Relaxed structures: SrRhSn

A uniaxial stress strained SrRhSn along [110]. Positive strain is tensile. Indices refer to the conventional cell of the ordered crystal (P4/nmm). The atoms and the rest of the lattice relaxed, so that the only stress is the imposed one.

SrRhSn (P4/nmm), relaxed in rMS-RPBEl (VASP):
{"group": "P4/nmm", "origin": 2, "cell": {"a": 4.531, "c": 7.681}, "sites": [["Rh", "2a", 0.25, 0.75, 0], ["Sn", "2c", 0.25, 0.25, 0.1845], ["Sr", "2c", 0.25, 0.25, 0.6852]]}

SrRhSn (P4/nmm), relaxed in r2SCAN+rVV10 (our DFT code):
{"group": "P4/nmm", "origin": 2, "cell": {"a": 4.515, "c": 7.468}, "sites": [["Rh", "2a", 0.25, 0.75, 0], ["Sn", "2c", 0.25, 0.25, 0.1915], ["Sr", "2c", 0.25, 0.25, 0.6839]]}

SrRhSn (P4/nmm), relaxed in rev-vdW-DF2 (CP2K):
{"group": "P4/nmm", "origin": 2, "cell": {"a": 4.594, "c": 7.48}, "sites": [["Rh", "2a", 0.25, 0.75, 0], ["Sn", "2c", 0.25, 0.25, 0.1986], ["Sr", "2c", 0.25, 0.25, 0.6852]]}

SrRhSn (P4/nmm), +1% uniaxial strain along [110], relaxed in r2SCAN (our DFT code):
{"group": "Cmme", "cell": {"a": 6.42, "b": 6.495, "c": 7.468}, "sites": [["Rh", "4a", 0.25, 0, 0], ["Sn", "4g", 0, 0.25, 0.8113], ["Sr", "4g", 0, 0.25, 0.3135]]}

SrRhSn (P4/nmm), +2% uniaxial strain along [110], relaxed in r2SCAN (our DFT code):
{"group": "Cmme", "cell": {"a": 6.408, "b": 6.559, "c": 7.435}, "sites": [["Rh", "4a", 0.25, 0, 0], ["Sn", "4g", 0, 0.25, 0.8122], ["Sr", "4g", 0, 0.25, 0.313]]}

SrRhSn (P4/nmm), +2% uniaxial strain along [110], relaxed in PBEsol (our DFT code):
{"group": "Cmme", "cell": {"a": 6.331, "b": 6.468, "c": 7.396}, "sites": [["Rh", "4a", 0.25, 0, 0], ["Sn", "4g", 0, 0.25, 0.809], ["Sr", "4g", 0, 0.25, 0.3148]]}

SrRhSn (P4/nmm), +2% uniaxial strain along [110], relaxed in HSE06 (our DFT code):
{"group": "Cmme", "cell": {"a": 6.373, "b": 6.509, "c": 7.527}, "sites": [["Rh", "4a", 0.25, 0, 0], ["Sn", "4g", 0, 0.25, 0.8142], ["Sr", "4g", 0, 0.25, 0.3146]]}

SrRhSn (P4/nmm), +3% uniaxial strain along [110], relaxed in r2SCAN (our DFT code):
{"group": "Cmme", "cell": {"a": 6.398, "b": 6.623, "c": 7.401}, "sites": [["Rh", "4a", 0.25, 0, 0], ["Sn", "4g", 0, 0.25, 0.8133], ["Sr", "4g", 0, 0.25, 0.3124]]}

SrRhSn (P4/nmm), +3% uniaxial strain along [110], relaxed in PBEsol (our DFT code):
{"group": "Cmme", "cell": {"a": 6.324, "b": 6.531, "c": 7.362}, "sites": [["Rh", "4a", 0.25, 0, 0], ["Sn", "4g", 0, 0.25, 0.8101], ["Sr", "4g", 0, 0.25, 0.3141]]}

SrRhSn (P4/nmm), +3% uniaxial strain along [110], relaxed in rMS-RPBEl (VASP):
{"group": "Cmme", "cell": {"a": 6.399, "b": 6.6, "c": 7.555}, "sites": [["Rh", "4a", 0.25, 0, 0], ["Sn", "4g", 0, 0.25, 0.8171], ["Sr", "4g", 0, 0.25, 0.313]]}

SrRhSn (P4/nmm), +3% uniaxial strain along [110], relaxed in r2SCAN+rVV10 (our DFT code):
{"group": "Cmme", "cell": {"a": 6.366, "b": 6.576, "c": 7.365}, "sites": [["Rh", "4a", 0.25, 0, 0], ["Sn", "4g", 0, 0.25, 0.811], ["Sr", "4g", 0, 0.25, 0.3142]]}

SrRhSn (P4/nmm), +3% uniaxial strain along [110], relaxed in HSE06 (our DFT code):
{"group": "Cmme", "cell": {"a": 6.37, "b": 6.572, "c": 7.483}, "sites": [["Rh", "4a", 0.25, 0, 0], ["Sn", "4g", 0, 0.25, 0.8157], ["Sr", "4g", 0, 0.25, 0.3142]]}

SrRhSn (P4/nmm), +3% uniaxial strain along [110], relaxed in rev-vdW-DF2 (CP2K):
{"group": "Cmme", "cell": {"a": 6.478, "b": 6.692, "c": 7.381}, "sites": [["Rh", "4a", 0.25, 0, 0], ["Sn", "4g", 0, 0.25, 0.8033], ["Sr", "4g", 0, 0.25, 0.3129]]}

SrRhSn (P4/nmm), +3% uniaxial strain along [110], other dimensions held, relaxed in r2SCAN (our DFT code):
{"group": "Cmme", "cell": {"a": 6.43, "b": 6.623, "c": 7.5}, "sites": [["Rh", "4a", 0.25, 0, 0], ["Sn", "4g", 0, 0.25, 0.8156], ["Sr", "4g", 0, 0.25, 0.3103]]}

SrRhSn (P4/nmm), +3% uniaxial strain along [110], other dimensions held, relaxed in PBEsol (our DFT code):
{"group": "Cmme", "cell": {"a": 6.341, "b": 6.531, "c": 7.465}, "sites": [["Rh", "4a", 0.25, 0, 0], ["Sn", "4g", 0, 0.25, 0.8124], ["Sr", "4g", 0, 0.25, 0.3123]]}

SrRhSn (P4/nmm), +3% uniaxial strain along [110], other dimensions held, relaxed in HSE06 (our DFT code):
{"group": "Cmme", "cell": {"a": 6.381, "b": 6.572, "c": 7.594}, "sites": [["Rh", "4a", 0.25, 0, 0], ["Sn", "4g", 0, 0.25, 0.818], ["Sr", "4g", 0, 0.25, 0.3123]]}
